Relaxed structures: amorphous Ga24Ge14Se62

A learned potential made each cell by melting and quenching, and DFT then relaxed it at 0 K.

A cell of the glass, with its volume free (Ga24Ge14Se62), relaxed in r2SCAN+rVV10:
100
Lattice="14.062 0 0 0 14.062 0 0 0 14.062" pbc="T T T"
Ga 8.684 7.96 0.031
Ga 4.004 1.904 0.064
Ga 0.596 9.483 0.167
Se 7.84 14.021 0.317
Ge 11.168 10.687 0.502
Ga 7.307 11.807 0.865
Se 8.405 3.661 1.016
Se 11.791 4.893 1.011
Ge 6.467 5.438 1.014
Se 0.79 7.286 1.174
Ge 12.564 7.044 1.44
Se 13.185 10.798 1.669
Se 4.499 7.671 1.927
Ga 9.472 13.706 1.98
Se 9.392 11.174 2.117
Se 11.48 0.848 2.221
Ga 9.741 5.241 2.211
Ga 3.755 9.966 2.192
Se 1.972 13.693 2.233
Se 5.305 1.769 2.262
Se 8.478 7.31 2.316
Se 5.597 11.612 2.597
Ga 4.309 13.748 2.788
Se 13.521 3.243 3.342
Se 2.673 4.489 3.648
Se 12.091 7.32 3.777
Se 2.029 9.947 3.795
Se 6.412 5.016 3.874
Ga 10.501 1.873 4.081
Ga 4.685 3.323 4.09
Ge 5.155 7.05 4.114
Ga 1.866 12.233 4.241
Se 8.476 0.312 4.281
Ge 12.439 5.032 4.437
Se 10.084 4.268 4.556
Se 11.198 11.401 4.697
Ge 1.09 3.569 5.108
Se 6.514 8.726 5.131
Se 4.092 13.156 5.158
Ge 10.055 13.163 5.624
Se 3.545 6.797 5.85
Se 0.437 13.071 5.898
Se 11.61 0.933 6.143
Se 5.324 2.487 6.206
Se 13.959 9.011 6.222
Ga 13.035 11.296 6.258
Se 13.772 5.083 6.399
Ge 3.657 0.923 6.652
Se 9.858 8.572 6.718
Se 1.563 2.092 6.902
Ge 4.96 8.405 6.89
Se 3.507 10.405 6.974
Se 8.495 12.294 7.327
Ga 12.055 8.564 7.686
Se 8.144 1.82 7.996
Ga 10.557 1.84 8.119
Ga 1.427 9.589 8.058
Ge 9.784 10.394 8.175
Se 12.053 11.002 8.574
Se 8.691 5.654 8.684
Se 6.05 7.897 8.847
Se 4.276 14.024 8.784
Ge 3.416 11.789 9.014
Se 2.097 7.546 9.107
Se 11.953 3.441 9.221
Se 12.579 6.98 9.308
Se 1.089 11.583 9.317
Ga 8.644 13.888 9.336
Se 5.237 4.052 9.425
Ga 7.568 3.739 9.62
Se 10.989 0.064 9.802
Ge 10.749 5.549 9.759
Ga 4.134 8.424 10.183
Se 8.998 9.466 10.193
Se 1.266 1.86 10.46
Se 4.45 10.74 10.821
Se 7.273 12.913 10.956
Ga 11.002 2.197 11.16
Se 8.564 2.61 11.543
Ga 4.244 4.668 11.506
Ga 1.385 7.298 11.565
Ge 1.984 3.715 11.731
Ge 8.784 11.255 11.741
Se 0.221 5.262 11.815
Se 0.071 9.229 11.944
Se 10.991 5.491 12.104
Se 3.8 7.071 12.203
Ga 0.284 1.188 12.522
Se 7.431 6.506 12.644
Se 10.878 12.044 12.618
Se 0.291 12.923 12.844
Ga 8.915 4.608 12.864
Se 12.142 1.969 13.142
Se 5.483 3.602 13.269
Se 7.316 10.003 13.263
Se 4.348 13.793 13.251
Se 11.098 8.404 13.745
Se 1.725 2.73 14.031
Ga 2.329 12.763 13.979
Se 2.879 10.37 14.052

A cell of the glass, with its volume free (Ga24Ge14Se62), relaxed in r2SCAN+rVV10:
100
Lattice="14.0824 0 0 0 14.0824 0 0 0 14.0824" pbc="T T T"
Se 1.695 9.682 0.129
Se 3.818 12.511 0.054
Se 2.373 6.083 0.208
Se 6.758 0.711 0.347
Se 5.715 8.441 0.556
Se 6.069 12.471 0.63
Se 10.343 0.453 0.731
Ga 4.597 1.882 0.658
Se 12.07 10.684 0.757
Se 12.178 4.127 0.945
Ga 3.423 8.154 0.999
Se 9.605 7.336 1.271
Se 13.358 7.368 1.832
Ga 11.847 12.909 1.772
Ga 11.91 1.973 1.901
Se 4.772 3.955 1.888
Ga 0.024 9.676 1.91
Se 13.704 0.304 2.048
Se 2.858 0.86 2
Ga 10.292 9.529 2.012
Ga 8.433 1.235 2.083
Se 8.265 10.776 2.271
Se 8.421 3.549 2.386
Ga 1.354 6.293 2.421
Ge 2.885 3.086 2.97
Se 0.789 4.129 3.177
Se 3.179 7.605 3.413
Ge 9.537 7.021 3.594
Se 0.381 10.605 4.025
Se 4.348 11.153 4.147
Ge 9.007 12.044 4.054
Se 11.407 12.353 4.101
Se 11.608 2.38 4.248
Se 8.247 0.209 4.288
Se 11.054 8.805 4.304
Se 7.424 7.941 4.524
Ga 2.503 9.68 4.541
Ge 9.034 3.319 4.761
Se 10.371 5.386 4.95
Ga 10.703 0.424 5.149
Se 4.733 0.614 5.188
Ge 2.986 2.234 5.316
Se 0.692 1.789 5.663
Se 13.757 6.629 5.794
Ga 9.159 9.181 5.837
Ge 3.944 12.612 5.947
Se 6.594 4.49 5.979
Se 8.487 11.386 6.235
Ga 7.44 6.593 6.587
Se 1.607 12.67 6.644
Se 2.598 8.926 6.929
Ga 0.259 8.39 7.259
Se 12.898 10.314 7.397
Se 11.222 14.054 7.368
Se 7.243 0.855 7.486
Ga 1.506 0.889 7.699
Se 3.591 2.699 7.682
Ga 0.217 5.347 7.687
Se 9.501 7.545 7.667
Ga 7.314 3.173 7.84
Se 2.78 4.993 7.818
Se 4.816 11.933 8.055
Se 5.906 7.595 8.247
Ga 2.617 11.027 8.156
Se 13.145 3.429 8.388
Ga 9.411 1.025 8.453
Se 9.598 3.592 8.639
Ga 7.932 8.516 9.306
Se 8.442 10.876 9.401
Se 0.362 7.148 9.465
Ge 13.025 10.717 9.7
Se 0.579 0.634 9.84
Se 6.208 3.587 10.028
Ga 2.29 5.781 10.143
Ga 6.158 5.978 10.127
Se 1.405 10.782 10.32
Se 11.827 12.629 10.449
Ge 13.223 3.913 10.703
Se 9.155 0.572 10.796
Ga 8.579 2.913 10.786
Se 11.786 9.095 10.979
Se 6.247 13.828 11.024
Se 5.019 10.278 11.103
Ge 10.259 10.93 11.066
Ge 1.8 13.127 11.114
Se 7.804 7.31 11.429
Ga 6.992 11.586 11.383
Se 11.74 5.594 11.506
Se 4.229 6.373 11.517
Se 1.317 4.165 11.558
Se 12.278 2.053 11.846
Ge 4.102 13.614 11.975
Ga 5.649 8.37 12.284
Se 3.612 1.835 12.526
Se 8.86 11.245 12.913
Se 8.751 3.77 13.009
Ge 11.106 3.822 12.967
Se 0.659 13.095 13.178
Ge 0.387 7.483 13.506
Ge 1.002 1.326 14.049

A cell of the glass, with its volume free (Ga24Ge14Se62), relaxed in r2SCAN+rVV10:
100
Lattice="13.9571 0 0 0 13.9571 0 0 0 13.9571" pbc="T T T"
Se 4.805 13.182 0.111
Se 7.139 5.16 0.349
Se 1.589 9.773 0.31
Ga 6.548 11.396 0.328
Se 12.554 12.055 0.377
Se 10.854 5.44 0.839
Se 8.834 12.058 0.888
Se 3.904 3.221 1.063
Se 0.425 5.167 1.215
Se 5.398 9.532 1.298
Ga 5.037 1.186 1.612
Se 7.411 1.855 1.691
Ga 13.113 3.145 1.807
Se 0.67 1.248 1.944
Se 12.529 8.537 2.147
Ga 7.714 6.078 2.488
Ga 12.89 10.96 2.535
Ge 7.953 13.574 2.47
Se 2.277 7.678 2.745
Se 8.578 8.373 2.682
Ge 2.604 2.371 2.809
Se 5.443 6.443 3.097
Se 6.137 12.304 3.239
Ge 0.057 6.836 3.282
Se 0.913 12.039 3.293
Se 3.876 0.574 3.594
Ga 10.714 8.987 3.747
Se 12.053 3.313 3.901
Se 9.104 4.601 3.874
Se 11.048 11.313 3.977
Ga 7.558 2.672 4.13
Se 2.036 4.171 4.224
Ge 6.692 8.702 4.402
Se 8.906 0.475 4.582
Se 3.847 10.306 4.747
Ga 2.714 8.044 5.073
Ge 0.092 3.153 5.152
Ge 1.522 10.887 5.189
Ga 5.485 5.574 5.316
Ga 7.281 12.662 5.303
Se 5.695 3.182 5.463
Se 0.403 0.864 5.551
Se 11.111 7.662 5.757
Se 8.337 10.599 5.754
Ga 9.301 6.014 5.949
Se 0.558 8.873 5.908
Se 7.184 7.048 6.351
Se 3.547 6.382 6.501
Se 5.423 13.546 6.555
Se 13.73 4.802 6.837
Ga 4.253 11.383 6.921
Ge 2.282 0.744 7.129
Se 1.922 12.07 7.3
Se 11.236 1.607 7.372
Ga 10.809 9.126 7.8
Se 11.772 11.297 7.768
Ge 11.816 3.836 7.86
Ga 7.51 10.412 7.982
Se 9.798 5.024 8.077
Se 5.263 9.802 8.302
Se 2.896 3.71 8.652
Ga 6.246 0.056 8.79
Se 6.953 2.416 8.751
Se 8.315 12.661 8.756
Se 8.785 8.684 8.942
Se 0.88 0.572 9.327
Ga 12.434 1.154 9.365
Se 12.128 7.696 9.439
Se 2.055 7.645 9.626
Ga 5.004 3.695 9.866
Se 5.728 5.984 9.913
Ge 1.29 2.805 10.1
Se 12.842 3.56 10.105
Ga 11.967 11.673 10.104
Se 4.47 13.425 10.194
Ga 0.162 8.459 10.774
Se 0.281 10.915 10.786
Ga 3.895 7.048 11.003
Ga 8.369 12.054 11.044
Ga 7.738 2.399 11.059
Se 11.554 13.8 11.079
Se 4.536 9.859 11.399
Se 9.698 3.638 11.513
Ge 10.914 8.241 11.455
Se 10.441 10.653 11.79
Se 6.859 10.292 12.019
Ga 5.554 0.355 12.071
Se 5.562 2.833 12.128
Se 8.865 7.338 12.104
Se 8.014 0.22 12.217
Se 1.923 3.211 12.31
Se 1.728 13.564 12.552
Se 12.899 7.828 12.804
Ge 0.555 11.622 13.142
Ge 9.176 5.235 13.184
Ge 12.754 5.058 13.316
Se 3.558 6.735 13.336
Ga 0.598 1.499 13.444
Se 12.265 2.32 13.637
Ge 3.806 9.068 13.596

A cell of the glass, with its volume free (Ga24Ge14Se62), relaxed in r2SCAN+rVV10:
100
Lattice="13.9824 0 0 0 13.9824 0 0 0 13.9824" pbc="T T T"
Se 5.583 0.647 0.051
Se 0.232 0.56 0.235
Ge 0.967 6.507 0.25
Ge 10.414 4.196 0.3
Se 2.068 11.057 0.308
Ga 13.915 12.199 0.414
Se 5.591 4.363 0.538
Ge 6.974 12.297 0.488
Se 6.248 7.977 0.593
Se 13.729 8.51 0.871
Se 8.93 2.519 1.311
Ga 8.365 7.291 1.298
Se 10.072 8.87 1.79
Ge 11.859 7.387 1.942
Se 11.756 4.963 2.097
Ge 7.129 3.887 2.242
Se 1.471 5.209 2.225
Ga 13.902 0.641 2.588
Ge 2.132 11.456 2.605
Se 7.77 13.149 2.622
Se 11.719 1.488 2.903
Se 5.844 10.068 2.927
Se 13.857 12.191 3.06
Se 3.787 13.152 3.106
Se 8.352 5.745 3.199
Se 4.826 6.655 3.487
Se 1.988 9.394 3.722
Se 6.176 2.374 3.836
Se 1.638 1.893 3.863
Ga 6.009 12.175 3.934
Se 12.966 8.005 4.104
Ge 4.256 8.858 4.11
Ge 0.467 5.966 4.279
Ga 6.679 6.675 4.988
Ga 2.852 0.195 5.145
Ga 11.171 1.543 5.202
Se 9.699 3.579 5.437
Se 12.976 4.529 5.357
Ga 7.936 1.866 5.492
Ge 4.353 3.574 5.576
Se 8.044 8.507 5.737
Se 9.412 13.896 5.682
Ga 0.551 2.796 5.82
Se 2.135 6.642 5.75
Se 11.375 7.655 5.785
Se 11.9 11.494 6.186
Se 4.658 1.186 6.309
Se 6.273 12.223 6.309
Se 1.812 12.418 6.364
Se 4.252 8.95 6.457
Ge 6.372 9.89 6.715
Se 6.318 5.067 6.798
Se 12.891 1.378 6.896
Ga 13.557 12.986 6.979
Se 2.228 3.246 7.486
Ga 8.486 4.07 7.567
Se 0.87 9.348 7.734
Ga 1.564 5.494 7.801
Ga 12.659 8.193 7.795
Se 7.348 1.922 7.933
Ga 9.222 0.367 8.137
Ga 11.332 11.249 8.483
Se 13.463 6.142 8.942
Se 9.045 12.015 8.858
Se 6.341 9.514 9.041
Se 9.723 5.164 9.269
Se 3.155 6.607 9.379
Se 11.173 9.07 9.424
Se 2.813 12.443 9.463
Se 13.12 12.692 9.467
Ga 0.733 10.944 9.569
Ga 1.123 7.805 9.698
Se 10.742 1.126 9.769
Ga 4.924 11.096 10.062
Se 0.165 2.406 10.212
Se 4.294 2.229 10.29
Se 6.281 13.134 10.304
Ga 9.946 3.183 10.548
Se 6.159 6.588 11.151
Ga 8.288 12.049 11.212
Ge 2.195 1.904 11.251
Se 7.643 2.948 11.496
Se 0.863 9.431 11.461
Ge 3.725 5.444 11.731
Ga 4.858 0.402 11.771
Se 2.512 13.395 11.792
Se 8.627 9.817 12.091
Se 4.582 10.057 12.18
Ga 13.822 3.586 12.274
Ge 6.53 8.743 12.377
Ge 12.392 9.133 12.369
Se 13.357 5.883 12.596
Se 11.412 2.775 12.666
Ga 7.07 5.011 12.738
Se 12.104 11.434 13.085
Se 9.067 13.359 13.145
Ga 7.771 1.397 13.333
Se 2.029 3.191 13.255
Se 9.259 6.023 13.275
Se 3.004 7.203 13.35

A cell of the glass, with its volume free (Ga24Ge14Se62), relaxed in r2SCAN+rVV10:
100
Lattice="13.9836 0 0 0 13.9836 0 0 0 13.9836" pbc="T T T"
Ga 11.852 3.869 0.121
Se 4.6 0.238 0.229
Se 7.637 1.746 0.18
Se 11.83 11.385 0.15
Se 11.748 1.524 0.42
Ga 7.867 4.03 0.464
Se 3.313 10.143 0.461
Ga 7.793 11.151 0.606
Ge 12.475 7.386 0.675
Se 4.021 4.108 1.424
Ga 3.471 6.412 1.423
Ge 10.055 10.536 1.433
Se 10.153 7.975 1.476
Se 5.545 7.502 1.58
Se 13.719 9.13 1.648
Se 12.824 5.312 1.759
Ge 0.834 13.54 1.946
Se 1.57 1.85 2.185
Ga 4.962 9.725 2.214
Ga 3.783 0.509 2.395
Ga 7.696 1.669 2.529
Se 6.487 11.503 2.523
Ge 11.447 1.029 2.731
Se 7.892 4.2 2.933
Se 2.613 12.507 3.135
Ga 5.457 3.933 3.245
Se 12.841 13.105 3.189
Se 9.332 0.163 3.425
Se 1.91 6.508 3.382
Se 5.523 1.52 3.828
Ga 0.206 8.231 3.79
Se 10.625 10.687 3.818
Ge 10.336 8.379 3.908
Se 7.883 7.903 4.042
Se 12.161 2.738 4.167
Ga 0.48 2.119 4.365
Se 4.368 9.482 4.662
Se 12.122 6.993 4.927
Ga 3.507 7.199 5.028
Se 0.639 10.089 5.172
Se 4.947 5.178 5.316
Se 1.458 3.94 5.534
Ga 6.68 9.57 5.523
Ga 6.948 6.366 5.726
Se 1.197 0.213 5.917
Se 7.737 11.64 5.911
Se 8.714 5.321 7.033
Se 2.342 6.983 7.082
Ga 1.402 2.298 7.17
Se 6.564 2.312 7.172
Ge 1.436 9.138 7.188
Se 10.008 9 7.257
Se 11.647 12.532 7.264
Ge 12.061 7.712 7.432
Se 6.294 8.008 7.442
Ga 13.591 13.817 7.719
Se 4.798 13.291 7.791
Se 3.094 10.626 7.896
Ge 6.987 12.299 8.058
Ge 8.53 7.466 8.265
Se 13.363 2.114 8.611
Ge 7.332 3.963 8.629
Se 11.797 5.69 8.656
Se 13.572 9.038 8.735
Ge 5.07 1.395 8.812
Se 2.937 2.487 8.99
Se 8.458 13.886 9
Ge 10.555 12.823 9.33
Se 5.516 5.2 9.434
Se 6.607 10.474 9.478
Se 0.735 13.017 9.736
Ga 2.384 11.219 10.075
Se 9.005 3.381 10.153
Se 1.292 6.069 10.188
Ge 0.987 1.386 10.521
Se 8.834 7.465 10.556
Se 10.396 10.734 10.58
Ga 12.864 6.144 10.795
Se 5.861 1.483 11.02
Se 11.4 0.231 11.06
Se 4.466 8.002 11.06
Ga 8.031 10.907 11.302
Ga 5.201 3.77 11.407
Se 0.863 9.919 11.384
Ga 8.47 5.262 11.482
Ga 2.192 7.991 11.504
Se 4.205 12.02 11.47
Se 13.219 3.966 12.006
Ge 1.519 4.86 12.251
Se 12.115 7.855 12.34
Se 3.044 3.142 12.413
Ga 10.57 12.446 12.446
Ga 4.78 9.83 12.51
Se 8.157 12.826 12.811
Se 6.456 5.274 12.878
Se 7.183 9.359 13.033
Se 9.843 5.151 13.539
Ga 3.107 12.506 13.641
Se 0.769 13.028 13.625
Se 1.689 6.785 13.68

A cell of the glass, with its volume free (Ga24Ge14Se62), relaxed in r2SCAN+rVV10:
100
Lattice="13.973 0 0 0 13.973 0 0 0 13.973" pbc="T T T"
Se 3.284 11.637 -0.001
Se 11.759 3.862 0.065
Ge 11.54 6.186 0.282
Ga 12.451 9.495 0.316
Se 5.176 5.36 0.513
Se 10.009 10.112 0.603
Se 9.114 6.358 0.674
Se 2.656 8.327 0.693
Se 1.439 4.397 0.848
Ga 11.619 13.42 0.846
Se 7.702 2.803 1.133
Ge 4.005 13.807 1.146
Ga 5.168 3.057 1.336
Ge 3.088 6.032 1.357
Se 13.313 11.519 1.467
Se 12.889 7.535 1.645
Se 6.153 13.323 1.991
Ga 8.987 8.398 2.065
Se 6.589 8.787 2.059
Ga 12.337 3.281 2.315
Ga 8.645 4.671 2.341
Se 12.929 0.889 2.377
Se 9.659 13.395 2.363
Se 2.135 13.96 2.509
Ga 8.801 1.618 2.95
Se 0.399 4.376 2.985
Se 3.915 10.607 3.392
Ga 5.604 7.05 3.547
Se 4.468 3.122 3.601
Se 3.266 6.682 3.609
Se 10.328 3.479 3.696
Ga 11.59 13.435 3.962
Se 10.077 8.069 4.108
Ga 6.088 10.099 4.122
Ga 3.054 1.377 4.214
Se 7.161 5.252 4.153
Se 11.749 11.091 4.227
Ge 6.294 13.573 4.364
Se 0.902 12.089 4.888
Se 7.659 1.407 5.006
Se 7.476 11.723 5.12
Ga 8.222 7.195 5.228
Se 13.938 8.511 5.336
Ga 3.276 11.724 5.334
Se 1.035 2.047 5.511
Se 12.527 5.198 5.576
Se 6.059 8.219 5.712
Se 4.359 13.882 5.776
Se 11.71 0.115 6.294
Ga 11.508 11.59 6.532
Ge 0.81 10.357 6.569
Ge 0.006 6.633 6.745
Ge 0.258 13.664 6.924
Se 9.607 10.27 7.045
Se 2.073 5.681 7.301
Se 3.04 10.288 7.28
Ga 11.096 5.492 7.444
Ge 1.709 3.311 7.49
Se 9.151 6.885 7.467
Se 4.143 3.096 7.712
Se 10.801 3.167 8.161
Se 7.464 3.364 8.186
Se 13.25 11.142 8.194
Se 12.553 7.106 8.701
Ge 13.319 2.924 8.769
Ga 7.583 5.684 8.841
Ge 8.971 11.114 9.099
Se 9.294 13.433 9.142
Se 5.538 6.82 9.177
Se 6.52 10.796 9.19
Se 5.789 0.42 9.442
Se 13.041 0.667 9.589
Ge 4.349 2.241 9.934
Se 2.051 12.546 10.069
Ga 10.505 3.677 10.536
Ga 6.035 8.704 10.493
Ga 7.47 3.292 10.605
Se 10.108 9.911 10.726
Se 2.132 2.591 10.762
Se 3.464 9.481 10.826
Ga 13.289 6.258 10.911
Ga 6.008 12.525 10.908
Ge 1.051 0.492 10.964
Se 12.926 3.834 11.049
Se 8.847 5.402 10.971
Se 1.633 6.399 11.377
Se 5.325 3.744 11.452
Ga 9.454 13.664 11.499
Ge 3.769 11.779 11.58
Se 9.19 2.096 11.86
Se 11.543 7.301 12.164
Se 0.021 10.025 12.264
Ge 1.923 8.461 12.451
Ga 8.599 10.19 12.535
Se 11.524 13.08 12.498
Se 6.836 8.63 12.672
Se 7.643 12.523 12.702
Se 0.769 0.397 13.262
Se 4.416 1.524 13.574
Ga 0.82 12.003 13.611
